Relaxed structures from a DFT study of an ordered monolayer of the thiol C11H24OS (R-SH → RS* + H*, R = 11-hydroxyundecyl, H* on a surface anion) on bare anatase TiO2(101)

They can include metastable forms, forms that only their symmetry keeps from distorting, and reference structures, such as a clean host or a free molecule. Many lattices were held, and may come from another functional. Learned potentials proposed many of the starting structures, and made any amorphous part.

A slab (22 C, 48 H, 34 O, 2 S and 16 Ti atoms), relaxed in rev-vdW-DF2 with the first 12 atoms held:
122
Lattice="1.8875 5.1237 0 -7.5501 0 0 0 0 48" pbc="T T F"
O -3.777 1.525 1
O -0.002 1.525 1
O -5.664 3.627 1.66
O -1.889 3.627 1.66
Ti -3.776 3.12 1.879
Ti -0.001 3.12 1.879
Ti -3.777 0.345 2.408
Ti -0.002 0.345 2.408
O -3.777 5.083 2.402
O -0.002 5.083 2.402
O -3.776 2.171 3.378
O -0.001 2.171 3.378
O -5.667 5.035 4.485
O -1.888 5.036 4.478
Ti -3.776 1.659 5.333
Ti -0.004 1.652 5.318
O -5.666 2.073 5.395
O -1.887 2.072 5.395
O -3.778 3.567 5.984
O -0.002 3.569 5.986
Ti -5.667 3.93 6.08
Ti -1.888 3.946 6.058
O -3.781 0.634 6.889
O 0.007 0.634 6.891
O -1.898 3.553 8.029
O -5.664 3.554 8.055
Ti -3.775 0.227 8.849
Ti -0.003 0.231 8.805
O -5.665 0.629 8.945
O -1.886 0.62 8.926
O -3.78 2.103 9.547
O -0.001 2.115 9.528
Ti -1.888 2.502 9.616
Ti -5.667 2.471 9.686
O -5.636 4.326 10.431
O -1.891 4.3 10.42
O -5.697 2.137 11.638
O -1.886 2.09 11.554
Ti -5.683 3.968 12.312
Ti -1.86 3.907 12.417
O 0.011 4.299 12.47
O -3.764 4.352 12.506
O -3.753 0.669 13.146
O -0.008 0.674 13.162
Ti -1.871 1.147 13.158
Ti -5.633 1.01 13.277
O -1.871 2.821 13.931
O -5.582 2.883 14.011
H -5.179 3.364 14.776
S -5.682 0.129 15.592
H -1.368 4.733 15.564
S -1.982 0.105 15.676
H -3.344 2.048 16.026
H 0.362 1.971 16.028
H -1.67 2.303 16.524
C -6.324 1.546 16.565
C -2.512 1.597 16.588
H -5.545 2.328 16.567
H 0.038 0.481 18.034
H -3.726 0.578 18.049
C -6.691 1.221 18.011
C -2.895 1.308 18.031
H -4.17 3.047 18.233
H -0.406 2.966 18.247
H -5.832 0.745 18.519
H -2.049 0.832 18.559
H -6.273 3.241 18.66
H -2.492 3.338 18.664
C 0.459 2.502 18.756
C -3.306 2.593 18.752
C 0.135 2.313 20.239
C -3.638 2.382 20.227
H -4.448 1.632 20.321
H -0.676 1.568 20.353
H -1.162 4.039 20.411
H -4.94 4.096 20.417
H -2.765 1.944 20.747
H -6.54 1.884 20.761
H -3.253 4.431 20.798
H 0.527 4.372 20.781
C -0.275 3.622 20.923
C -4.053 3.674 20.925
C -4.349 3.505 22.413
C -0.569 3.479 22.417
H -5.139 2.74 22.547
H -3.783 0.06 22.585
H -0.015 0.079 22.572
H -1.362 2.72 22.563
H -5.881 0.449 22.933
H -2.094 0.429 22.929
H -3.455 3.102 22.926
H 0.324 3.077 22.932
C -4.78 4.807 23.083
C -0.993 4.789 23.088
C -1.262 4.644 24.587
C -5.062 4.669 24.577
H -0.738 1.236 24.717
H -5.845 3.902 24.734
H -2.047 3.878 24.742
H -4.47 1.226 24.752
H -6.601 1.625 25.031
H -2.787 1.585 25.138
H -0.36 4.249 25.088
H -4.161 4.285 25.09
C 0.17 0.86 25.223
C -3.579 0.822 25.269
C -0.071 0.759 26.728
C -3.894 0.651 26.759
H -5.177 2.397 26.789
H -0.873 0.03 26.946
H -2.794 5.01 26.882
H -1.429 2.433 27.017
H 0.288 2.879 27.005
H -6.717 0.375 27.231
H -3.008 0.276 27.303
C -4.38 1.948 27.401
C -0.43 2.106 27.352
H -3.559 2.688 27.461
O -4.967 1.755 28.701
O -0.476 2.072 28.777
H 0.445 1.932 29.083
H -4.265 1.494 29.326

A slab (22 C, 48 H, 34 O, 2 S and 16 Ti atoms), relaxed in rev-vdW-DF2 with the first 12 atoms held:
122
Lattice="1.8875 5.1237 0 -7.5501 0 0 0 0 48" pbc="T T F"
O -3.777 1.525 1
O -0.002 1.525 1
O -5.664 3.627 1.66
O -1.889 3.627 1.66
Ti -3.776 3.12 1.879
Ti -0.001 3.12 1.879
Ti -3.777 0.345 2.408
Ti -0.002 0.345 2.408
O -3.777 5.083 2.402
O -0.002 5.083 2.402
O -3.776 2.171 3.378
O -0.001 2.171 3.378
O -5.666 5.034 4.469
O -1.893 5.032 4.477
Ti -3.78 1.649 5.337
Ti -0.008 1.661 5.336
O -5.667 2.065 5.393
O -1.895 2.065 5.394
O -3.78 3.565 5.978
O -0.007 3.563 5.974
Ti -5.666 3.947 6.027
Ti -1.895 3.943 6.051
O -3.779 0.612 6.892
O -0.012 0.617 6.886
O -5.674 3.525 8.005
O -1.892 3.515 8.031
Ti -3.784 0.173 8.861
Ti -0.015 0.195 8.854
O -5.673 0.574 8.914
O -1.899 0.57 8.94
O -3.785 2.069 9.51
O -0.011 2.068 9.512
Ti -5.668 2.471 9.545
Ti -1.901 2.464 9.615
O -5.674 4.233 10.42
O -1.906 4.236 10.438
O -5.667 1.987 11.501
O -1.899 1.985 11.572
Ti -5.683 3.83 12.436
Ti -1.907 3.804 12.467
O -3.793 4.193 12.476
O -0.019 4.223 12.476
Ti -5.676 1.048 13.015
O 0.004 0.536 13.233
Ti -1.91 1.021 13.152
O -3.812 0.542 13.259
O -5.708 2.657 13.905
O -1.911 2.695 13.961
H -3.489 3.132 15.467
H 0.895 4.126 15.482
S -1.854 0.039 15.683
H -0.883 2.166 16.104
H -7.202 0.878 16.163
C -0.66 1.163 16.501
S -4.189 3.198 16.63
H -4.873 0.105 17.222
H -1.961 3.791 17.366
C -2.967 4.184 17.575
C -0.789 1.111 18.018
H -1.828 1.369 18.298
H -0.623 0.072 18.362
H 0.05 3.082 18.358
H -6.322 1.773 18.474
C 0.187 2.049 18.732
C -3.259 4.124 19.07
H -4.303 4.43 19.268
H -3.171 3.079 19.424
H -4.297 0.941 19.499
H -1.259 4.731 19.629
C -2.302 5.022 19.857
C 0.001 2.019 20.25
H -1.045 2.292 20.493
H 0.131 0.98 20.612
H 0.818 3.981 20.662
H -5.551 2.671 20.779
C 0.951 2.939 21.016
C -2.52 4.976 21.368
H -5.452 0.134 21.602
H -2.399 3.934 21.727
H -3.581 1.807 21.785
H -2.406 0.491 21.889
C -3.451 0.764 22.136
C 0.739 2.886 22.529
H -0.314 3.142 22.759
H -6.671 1.845 22.88
H 1.525 4.854 22.971
H -4.829 3.558 23.088
C -5.883 3.811 23.317
C -3.643 0.714 23.65
H -4.69 0.98 23.897
H -1.618 4.796 24.002
H -2.842 2.678 24.069
H -1.647 1.38 24.159
C -2.693 1.635 24.414
C -6.104 3.743 24.828
H 0.389 3.979 25.057
H -5.946 2.702 25.173
H -7.248 0.597 25.297
H -4.135 4.449 25.372
C -5.189 4.676 25.623
C -2.881 1.576 25.929
H -3.935 1.813 26.174
H -2.716 0.539 26.28
H -2.1 3.551 26.29
H -0.908 2.267 26.495
C -1.965 2.529 26.696
C -5.38 4.564 27.138
H 1.127 4.813 27.409
H -5.277 0.183 27.545
H -5.213 3.519 27.456
H -6.553 1.404 27.754
C -6.305 0.336 27.912
C -2.226 2.555 28.202
H -1.391 4.55 28.333
H -3.291 2.78 28.39
H -2.045 1.562 28.654
C -1.382 3.608 28.924
H -0.328 3.282 28.985
O -6.244 0.037 29.316
H -7.086 0.283 29.744
H -2.684 4.274 30.215
O -1.8 3.85 30.26

A slab (22 C, 48 H, 34 O, 2 S and 16 Ti atoms), relaxed in rev-vdW-DF2 with the first 12 atoms held:
122
Lattice="1.8875 5.1237 0 -7.5501 0 0 0 0 48" pbc="T T F"
O -3.777 1.525 1
O -0.002 1.525 1
O -5.664 3.627 1.66
O -1.889 3.627 1.66
Ti -3.776 3.12 1.879
Ti -0.001 3.12 1.879
Ti -3.777 0.345 2.408
Ti -0.002 0.345 2.408
O -3.777 5.083 2.402
O -0.002 5.083 2.402
O -3.776 2.171 3.378
O -0.001 2.171 3.378
O -5.668 5.034 4.485
O -1.889 5.036 4.478
Ti -3.778 1.658 5.333
Ti -0.005 1.654 5.323
O -5.668 2.074 5.393
O -1.888 2.072 5.394
O -3.779 3.567 5.981
O -0.003 3.568 5.99
Ti -5.666 3.933 6.076
Ti -1.89 3.945 6.06
O -3.785 0.634 6.889
O 0.008 0.631 6.891
O -1.903 3.552 8.028
O -5.662 3.549 8.057
Ti -3.777 0.223 8.849
Ti -0.004 0.227 8.813
O -5.667 0.626 8.947
O -1.888 0.618 8.919
O -0.002 2.111 9.521
O -3.783 2.099 9.554
Ti -1.891 2.495 9.617
Ti -5.67 2.472 9.68
O -5.643 4.32 10.436
O -1.887 4.295 10.415
O -1.873 2.081 11.547
O -5.716 2.13 11.647
Ti -5.676 3.961 12.328
Ti -1.862 3.905 12.41
O 0.015 4.299 12.47
O -3.768 4.357 12.483
O -3.762 0.67 13.135
O -0.003 0.666 13.199
Ti -1.887 1.14 13.16
Ti -5.656 1.028 13.279
O -1.879 2.82 13.914
O -5.555 2.873 14.034
H -5.002 3.307 14.741
S -3.616 5.053 15.524
S -1.979 0.102 15.648
H -1.473 4.991 15.68
H -2.869 2.274 16.193
H -1.122 2.191 16.382
C -2.058 1.655 16.608
H -7.314 0.42 17.03
C -6.225 0.565 17.078
H 1.004 2.727 17.095
H -4.855 2.25 17.286
C -5.887 1.977 17.57
H -3.968 4.969 17.828
C -2.217 1.433 18.105
H -3.163 0.895 18.31
H -1.405 0.783 18.476
H -1.292 3.335 18.547
H -3.056 3.375 18.525
C -2.193 2.767 18.851
C -6.032 1.996 19.102
H -6.987 1.506 19.377
H -5.238 1.351 19.528
H -5.078 3.915 19.462
H 0.706 3.97 19.467
C -5.978 3.361 19.787
C -2.215 2.625 20.371
H -3.094 2.023 20.675
H -1.326 2.052 20.698
H -1.403 4.597 20.727
H -3.167 4.516 20.807
C -2.245 3.973 21.089
C -5.971 3.237 21.314
H 0.718 2.617 21.633
H -5.068 2.678 21.627
H -7.083 0.1 21.697
H 0.594 5.102 21.799
C 1.532 4.573 22.055
C -2.171 3.858 22.611
H -3.324 0.741 22.944
H -1.233 3.343 22.895
H -2.993 3.208 22.969
H -5.081 0.589 23.054
C -4.132 0.085 23.322
C 1.63 4.427 23.575
H -4.97 3.919 23.833
H 0.441 1.319 23.945
H 0.824 3.755 23.932
H -1.308 1.122 24.09
C -0.343 0.633 24.324
C -2.136 5.1 24.843
H -3.36 2.008 25.122
H -1.179 4.613 25.109
H -2.932 4.427 25.216
H -5.1 1.791 25.331
C -4.12 1.327 25.552
C -0.204 0.494 25.841
H -6.773 0.042 26.08
H 0.405 2.547 26.229
H 0.925 4.904 26.218
H -1.336 2.271 26.339
C -0.354 1.823 26.581
C -3.906 1.249 27.068
H -3.318 3.33 27.119
H -2.931 0.777 27.281
H -4.671 0.599 27.532
C -3.938 2.633 27.708
H -4.968 3.039 27.731
C -0.243 1.682 28.098
H -6.767 1.377 28.373
H -0.918 0.879 28.454
O -0.517 2.911 28.777
O -3.361 2.68 29.03
H -1.479 2.916 28.988
H -3.875 2.108 29.629

A slab (22 C, 48 H, 50 O, 2 S and 24 Ti atoms), relaxed in rev-vdW-DF2 with the first 18 atoms held:
146
Lattice="-9.4376 5.1237 0 -1.8875 -5.1237 0 0 0 48" pbc="T T F"
O -1.889 -3.598 1
O -7.552 1.525 1
O -3.777 1.525 1
O -7.552 -1.496 1.66
O -3.777 -1.496 1.66
O -9.44 3.627 1.66
Ti -5.664 -2.004 1.878
Ti -1.889 -2.004 1.878
Ti -7.551 3.12 1.878
Ti -1.89 -4.779 2.408
O -9.439 -0.04 2.402
O -5.664 -0.04 2.402
O -1.889 -0.04 2.402
Ti -7.552 0.345 2.408
Ti -3.777 0.345 2.408
O -5.664 -2.953 3.378
O -1.889 -2.953 3.378
O -7.552 2.171 3.378
O -7.555 -0.094 4.483
O -3.776 -0.091 4.479
O -9.438 5.035 4.472
Ti -1.888 -3.462 5.339
Ti -7.553 1.646 5.321
Ti -3.776 1.651 5.334
O -3.778 -3.056 5.396
O -9.436 2.069 5.392
O -5.666 2.066 5.396
O -5.666 -1.561 5.981
O -1.889 -1.559 5.984
O -7.552 3.564 5.985
Ti -9.436 3.952 6.039
Ti -7.555 -1.198 6.077
Ti -3.781 -1.183 6.058
O -1.887 -4.5 6.885
O -7.542 0.622 6.891
O -3.783 0.624 6.893
O -3.793 -1.591 8.03
O -9.441 3.544 8.019
O -7.545 -1.593 8.051
Ti -7.556 0.203 8.811
Ti -1.887 -4.909 8.864
Ti -3.774 0.204 8.852
O -9.435 0.602 8.919
O -1.891 0.602 8.919
O -5.666 0.603 8.957
O -1.888 -3.033 9.509
O -7.555 2.094 9.517
O -5.668 -3.045 9.573
Ti -3.779 -2.646 9.617
Ti -9.434 2.503 9.571
Ti -5.674 2.448 9.683
O -3.758 -0.858 10.418
O -7.55 -0.825 10.429
O -9.43 4.272 10.428
O -9.461 2.045 11.532
O -3.735 -3.087 11.569
O -5.737 2.103 11.634
Ti -7.563 -1.204 12.319
Ti -3.745 -1.241 12.418
O -5.655 -0.777 12.411
O -9.436 -0.866 12.483
O -1.872 -0.833 12.471
Ti -9.443 3.881 12.483
Ti -9.442 1.111 13.053
Ti -3.76 -4.016 13.18
O -7.579 0.623 13.235
O -3.758 0.616 13.232
O -1.866 -4.536 13.3
Ti -5.656 0.969 13.283
O -3.789 -2.32 13.917
O -9.441 2.721 13.937
O -5.501 2.85 13.997
H -6.782 -1.87 14.679
S -5.702 0.014 15.527
H -8.089 0.279 15.749
S -1.92 0.239 15.803
H -3.286 0.208 15.861
H -7.293 2.639 15.918
H -3.622 -2.495 16.028
C -7.228 0.529 16.396
C -3.612 -3.321 16.753
C -7.269 1.995 16.815
H -9.409 2.133 17.135
H -2.607 -3.374 17.205
H -7.294 -0.121 17.287
H -3.798 1.945 17.309
H -6.337 2.239 17.361
H -8.511 4.443 17.459
H -4.574 -0.979 17.732
C -8.475 2.29 17.71
C -4.697 -3.128 17.806
C -8.461 3.706 18.285
C -4.561 -1.771 18.502
H -2.787 1.173 18.544
H -8.495 1.563 18.547
H -1.129 -1.246 18.762
H -7.489 3.879 18.793
H -6.657 -1.685 19.029
H -3.577 -1.701 19.003
H -1.976 -4.115 19.175
H -5.751 0.644 19.231
C -9.592 3.97 19.28
C -5.676 -1.501 19.513
C -1.94 -4.907 19.947
C -5.653 -0.075 20.068
H -9.581 3.182 20.061
H -5.615 -2.227 20.347
H -10.379 0.313 20.421
H -4.663 0.127 20.524
H -7.737 -0.03 20.645
H -2.132 0.371 20.553
H -2.968 -2.484 20.814
H -6.865 2.333 20.803
C -1.126 0.487 21.001
C -6.749 0.19 21.1
C -2.878 -3.243 21.613
C -6.753 1.62 21.644
H -1.062 -0.279 21.798
H -6.64 -0.522 21.942
H -1.847 -3.129 22.007
H -5.771 1.84 22.106
H -8.84 1.62 22.209
H -4.906 -3.041 22.379
H -8.029 4 22.364
H -3.942 -0.753 22.522
C -3.865 -2.921 22.735
C -7.861 1.863 22.67
C -7.907 3.295 23.21
C -3.643 -1.506 23.273
H -2.559 -1.358 23.435
H -7.735 1.157 23.514
H -3.747 -3.654 23.554
H -10.005 3.244 23.741
H -6.936 3.541 23.679
H -11.067 0.517 23.876
C -9.041 3.505 24.217
H -5.434 -1.159 24.473
C -4.338 -1.202 24.594
C -9.123 4.933 24.726
O -3.942 0.071 25.12
H -8.918 2.822 25.077
H -2.967 0.044 25.228
H -4.127 -2.011 25.325
H -10.109 0.058 25.315
O -0.866 -0.058 25.556
H -2.665 -4.37 26.088

A slab (22 C, 48 H, 50 O, 2 S and 24 Ti atoms), relaxed in rev-vdW-DF2 with the first 18 atoms held:
146
Lattice="-5.6626 -5.1237 0 5.6626 -5.1237 0 0 0 48" pbc="T T F"
O -0.002 -8.722 1
O -1.889 -3.598 1
O 1.886 -3.598 1
O -1.889 -6.62 1.66
O 1.886 -6.62 1.66
O -0.002 -1.496 1.66
Ti -0.001 -7.128 1.878
Ti -1.889 -2.004 1.878
Ti 1.886 -2.004 1.878
Ti -0.002 -9.903 2.408
O -3.777 -5.164 2.402
O -0.002 -5.164 2.402
O 3.773 -5.164 2.402
Ti -1.89 -4.779 2.408
Ti 1.885 -4.779 2.408
O -0.001 -8.077 3.378
O -1.889 -2.953 3.378
O 1.886 -2.953 3.378
O -1.891 -5.213 4.486
O 1.886 -5.207 4.474
O 0 -0.089 4.486
Ti 0.001 -8.599 5.319
Ti -1.892 -3.472 5.32
Ti 1.886 -3.451 5.338
O -1.886 -8.17 5.393
O 1.886 -8.173 5.392
O -0.005 -3.046 5.393
O -3.776 -6.679 5.995
O 0 -6.677 5.987
O 3.771 -6.676 5.985
Ti 1.885 -6.29 6.041
Ti -1.881 -6.316 6.087
Ti -0.009 -1.194 6.092
O -0.011 -9.61 6.891
O -1.879 -4.486 6.892
O 1.885 -4.482 6.887
O 1.887 -6.679 8.019
O -1.893 -6.692 8.061
O 0.002 -1.569 8.06
Ti 0.003 -10.025 8.808
Ti -1.891 -4.897 8.809
Ti 1.886 -4.869 8.862
O -3.776 -4.489 8.914
O -0.006 -4.488 8.948
O 3.778 -4.488 8.945
O -0.001 -8.13 9.541
O -1.889 -3.008 9.546
Ti 1.885 -7.719 9.566
O 1.887 -3.016 9.568
Ti -1.876 -7.78 9.708
Ti -0.015 -2.658 9.723
O -1.882 -5.918 10.432
O 1.886 -5.934 10.416
O -0.006 -0.792 10.429
O 1.883 -8.124 11.523
O -1.899 -8.111 11.657
O 0.016 -2.982 11.658
Ti -1.886 -6.296 12.312
Ti 0.024 -1.154 12.317
O 3.762 -5.843 12.447
Ti 1.881 -6.288 12.455
O -3.772 -5.949 12.458
O 0.009 -5.848 12.453
Ti -3.777 -3.946 13.038
O 0.047 -9.582 13.202
O -1.928 -4.473 13.189
O 1.876 -4.473 13.403
Ti -0.038 -4.089 13.401
Ti 3.785 -4.109 13.378
O 1.894 -7.451 13.91
O -1.78 -7.346 14.022
O -0.094 -2.19 14.015
H -0.652 -1.774 14.73
H -1.372 -6.902 14.809
S 4.006 -4.987 15.583
S -0.623 -4.815 15.594
H 0.44 -8.854 15.692
H -4.453 -6.08 15.967
H 1.504 -3.929 16.343
C -0.108 -9.524 16.375
H 1.746 -6.383 16.627
C -4.91 -5.577 16.842
C 0.697 -4.509 16.819
H -0.42 -8.917 17.244
H 0.095 -1.205 17.319
C 1.262 -5.791 17.425
H -3.118 -4.458 17.366
H -2.53 -6.884 17.517
H 0.245 -3.876 17.604
H 0.442 -6.41 17.832
C -3.82 -5.173 17.837
H 2.984 -4.706 18.141
H -2.132 -2.054 18.138
C -3.048 -6.386 18.362
C 2.275 -5.464 18.524
H -4.288 -4.643 18.69
H 1.895 -2.005 18.76
C 3.065 -6.678 19.011
H -1.282 -5.334 19.054
H -0.815 -7.818 19.2
H 1.754 -4.989 19.378
H 2.375 -7.422 19.455
C -2.032 -6.044 19.453
H 4.85 -5.589 19.572
H -0.293 -2.942 19.7
C -1.328 -7.277 20.021
C 4.146 -6.313 20.029
H -2.546 -5.508 20.276
H -2.087 -7.983 20.413
C -0.746 -2.398 20.554
H 0.445 -6.253 20.726
H 0.909 -8.727 20.865
H 3.68 -5.78 20.882
H -1.455 -3.107 21.024
C -0.314 -6.956 21.119
H 1.081 -1.365 21.109
H 1.541 -3.826 21.268
C 0.343 -2.05 21.57
C 0.384 -8.194 21.683
H -0.824 -6.415 21.942
H -0.377 -8.907 22.059
C 1.043 -3.297 22.104
H 2.164 -7.197 22.409
H -0.113 -1.502 22.415
H 0.275 -3.985 22.502
H -3.054 -4.53 22.63
C 1.38 -7.872 22.798
H -2.805 -7.468 22.828
H 3.167 -4.865 22.864
C 2.07 -3.026 23.204
C -3.628 -3.988 23.406
H 0.859 -7.306 23.597
C 2.7 -4.326 23.709
H -4.41 -4.69 23.758
H 1.569 -2.503 24.041
H 1.909 -4.987 24.107
O -1.53 -2.955 24.159
H -1.092 -8.603 24.401
H -1.597 -2.018 24.451
C -2.692 -3.682 24.573
C 3.748 -4.116 24.78
H -2.347 -4.631 25.026
O 4.268 -5.417 25.155
H -3.238 -3.12 25.357
H 3.307 -3.622 25.666
H 4.977 -5.308 25.813

A slab (22 C, 48 H, 50 O, 2 S and 24 Ti atoms), relaxed in rev-vdW-DF2 with the first 18 atoms held:
146
Lattice="-9.4376 5.1237 0 -1.8875 -5.1237 0 0 0 48" pbc="T T F"
O -1.889 -3.598 1
O -7.552 1.525 1
O -3.777 1.525 1
O -7.552 -1.496 1.66
O -3.777 -1.496 1.66
O -9.44 3.627 1.66
Ti -5.664 -2.004 1.878
Ti -1.889 -2.004 1.878
Ti -7.551 3.12 1.878
Ti -1.89 -4.779 2.408
O -9.439 -0.04 2.402
O -5.664 -0.04 2.402
O -1.889 -0.04 2.402
Ti -7.552 0.345 2.408
Ti -3.777 0.345 2.408
O -5.664 -2.953 3.378
O -1.889 -2.953 3.378
O -7.552 2.171 3.378
O -7.554 -0.095 4.489
O -3.776 -0.088 4.469
O -9.436 5.032 4.476
Ti -1.885 -3.472 5.334
Ti -7.551 1.639 5.323
Ti -3.777 1.665 5.336
O -3.775 -3.056 5.392
O -9.435 2.063 5.396
O -5.667 2.067 5.398
O -5.666 -1.562 5.982
O -1.887 -1.56 5.978
Ti -3.773 -1.175 6.028
O -7.55 3.563 5.988
Ti -7.559 -1.199 6.09
Ti -9.434 3.94 6.053
O -1.882 -4.505 6.888
O -7.539 0.622 6.9
O -3.788 0.626 6.884
O -3.784 -1.58 8.001
O -9.434 3.528 8.026
O -7.553 -1.593 8.066
Ti -1.883 -4.931 8.848
Ti -7.551 0.187 8.82
Ti -3.779 0.222 8.851
O -9.433 0.587 8.931
O -1.887 0.6 8.903
O -5.668 0.597 8.971
O -5.671 -3.038 9.53
O -1.884 -3.04 9.508
Ti -3.768 -2.633 9.538
O -7.549 2.089 9.539
Ti -9.432 2.471 9.612
Ti -5.676 2.442 9.723
O -3.766 -0.859 10.406
O -9.433 4.258 10.422
O -7.544 -0.828 10.455
O -3.789 -3.082 11.481
O -9.428 2.015 11.565
O -5.694 2.103 11.673
Ti -7.564 -1.217 12.343
Ti -3.754 -1.246 12.422
Ti -9.429 3.848 12.419
O -9.427 -0.865 12.493
O -1.88 -0.897 12.451
O -5.667 -0.798 12.477
Ti -3.773 -4.022 12.994
O -1.911 -4.521 13.149
O -3.737 0.58 13.197
Ti -9.456 1.093 13.176
O -7.565 0.615 13.337
Ti -5.665 0.946 13.384
O -3.774 -2.419 13.88
O -9.439 2.759 13.945
O -5.571 2.854 14.068
H -6.81 -1.941 14.737
H -0.772 -0.469 15.165
H -7.735 3.867 15.304
S -5.315 0.124 15.597
S -9.808 0.025 15.717
C -0.268 -0.139 16.083
H -7.339 1.331 16.231
H -2.497 -4.245 16.333
H -2.445 -1.817 16.41
C -6.513 0.847 16.777
H -9.461 3.042 16.98
H -7.542 -1.015 17.082
C -0.547 -1.133 17.206
C -2.045 -1.411 17.36
H -5.984 1.628 17.353
H -2.592 -0.464 17.528
C -7.034 -0.252 17.7
H -4.241 -3.102 17.762
H -6.177 -0.769 18.168
H -9.565 4.365 18.158
H -1.77 -3.322 18.345
H -8.757 0.903 18.336
C -2.332 -2.38 18.509
C -3.815 -2.697 18.702
H -7.367 3.612 18.684
C -7.997 0.234 18.783
H -4.361 -1.753 18.892
H -4.102 0.714 19.174
H -1.928 -1.958 19.451
C -8.701 -0.945 19.456
H -7.453 0.838 19.533
H -1.637 0.508 19.664
H -7.94 -1.649 19.849
C -4.069 -3.67 19.854
C -3.659 1.143 20.096
H -10.388 0.191 20.199
H -4.206 2.088 20.282
H -9.126 2.905 20.363
C -9.657 -0.551 20.579
H -5.795 -0.577 20.614
H -3.629 -3.255 20.782
H -3.319 -0.752 21.084
C -8.526 3.38 21.164
C -3.878 0.187 21.27
H -9.098 -0.029 21.378
C -5.348 -0.148 21.53
H -7.803 2.604 21.488
H -5.904 0.786 21.742
H -1.506 -2.866 21.937
H -7.462 -1.833 22.049
H -0.647 -0.527 22.043
H -3.442 0.622 22.189
C -9.439 3.746 22.334
H -4.977 -2.063 22.463
C -5.518 -1.127 22.693
C -10.322 2.586 22.794
C -6.969 -1.468 22.97
H -9.689 1.713 23.049
H -8.827 4.113 23.181
H -3.456 -3.413 23.305
H -7.52 -0.573 23.318
H -5.059 -0.707 23.605
H -2.313 -1.243 23.792
C -1.799 -2.206 23.975
O -5.127 2.622 23.981
C -2.842 -3.297 24.218
H -6.03 2.559 24.342
H -2.352 -4.274 24.377
H -1.192 -2.046 24.886
H -3.744 1.667 24.894
C -3.782 -3.013 25.389
H -4.113 -1.958 25.364
O -3.024 1.224 25.392
H -3.252 -3.16 26.346

A slab (11 C, 24 H, 33 O, 1 S and 16 Ti atoms), relaxed in rev-vdW-DF2 with the first 12 atoms held:
85
Lattice="1.8875 5.1237 0 -7.5501 0 0 0 0 48" pbc="T T F"
O -3.777 1.525 1
O -0.002 1.525 1
O -5.664 3.627 1.66
O -1.889 3.627 1.66
Ti -3.776 3.12 1.878
Ti -0.001 3.12 1.878
Ti -3.777 0.345 2.408
Ti -0.002 0.345 2.408
O -3.777 5.083 2.402
O -0.002 5.083 2.402
O -3.776 2.171 3.378
O -0.001 2.171 3.378
O -5.665 5.035 4.47
O -1.89 5.033 4.477
Ti -3.777 1.65 5.337
Ti -0.004 1.661 5.339
O -5.664 2.067 5.392
O -1.891 2.067 5.393
O -3.777 3.567 5.978
O -0.002 3.565 5.974
Ti -5.663 3.949 6.032
Ti -1.892 3.943 6.053
O -3.773 0.615 6.892
O -0.006 0.618 6.888
O -5.67 3.528 8.011
O -1.888 3.519 8.031
Ti -3.775 0.179 8.859
Ti -0.003 0.198 8.861
O -5.663 0.583 8.915
O -1.89 0.575 8.939
O -3.777 2.073 9.514
O -0.003 2.073 9.517
Ti -5.66 2.479 9.555
Ti -1.894 2.466 9.616
O -5.652 4.24 10.425
O -1.895 4.243 10.436
O -5.666 1.998 11.514
O -1.894 1.996 11.572
Ti -5.664 3.84 12.459
Ti -1.881 3.823 12.455
O -3.772 4.208 12.487
O 0.003 4.244 12.457
Ti -5.661 1.061 13.029
Ti -1.889 1.047 13.164
O 0.018 0.54 13.269
O -3.792 0.564 13.258
O -5.686 2.67 13.921
O -1.838 2.717 13.957
H -0.286 3.806 15.244
S 0.039 5.062 15.656
H -4.259 0.038 15.77
H -3.494 2.411 15.788
C -3.448 0.354 16.446
C -3.504 1.85 16.738
H -4.803 4.309 16.942
H -5.652 1.964 16.995
H -2.591 2.147 17.291
H -1.632 4.887 17.375
C -4.737 2.237 17.556
C -4.77 3.73 17.885
H -0.361 1.071 18.123
H 0.657 3.836 18.261
H -3.826 4.013 18.39
H -4.762 1.651 18.497
C -5.953 4.133 18.765
C -0.332 0.506 19.076
H -1.606 2.971 19.277
H -2.466 0.603 19.445
H -6.947 0.811 19.583
H -5.921 3.554 19.71
C -1.525 0.915 19.941
C -1.584 2.415 20.235
H -2.908 4.863 20.341
H -3.72 2.48 20.594
H -0.647 2.727 20.737
H -1.495 0.354 20.897
C -2.79 2.826 21.082
C -2.867 4.337 21.313
H -5.003 4.369 21.647
H -1.954 4.696 21.822
H -2.756 2.301 22.056
C -4.08 4.745 22.128
O -5.99 1.063 22.205
H -6.791 1.333 22.689
H -4.026 4.305 23.143
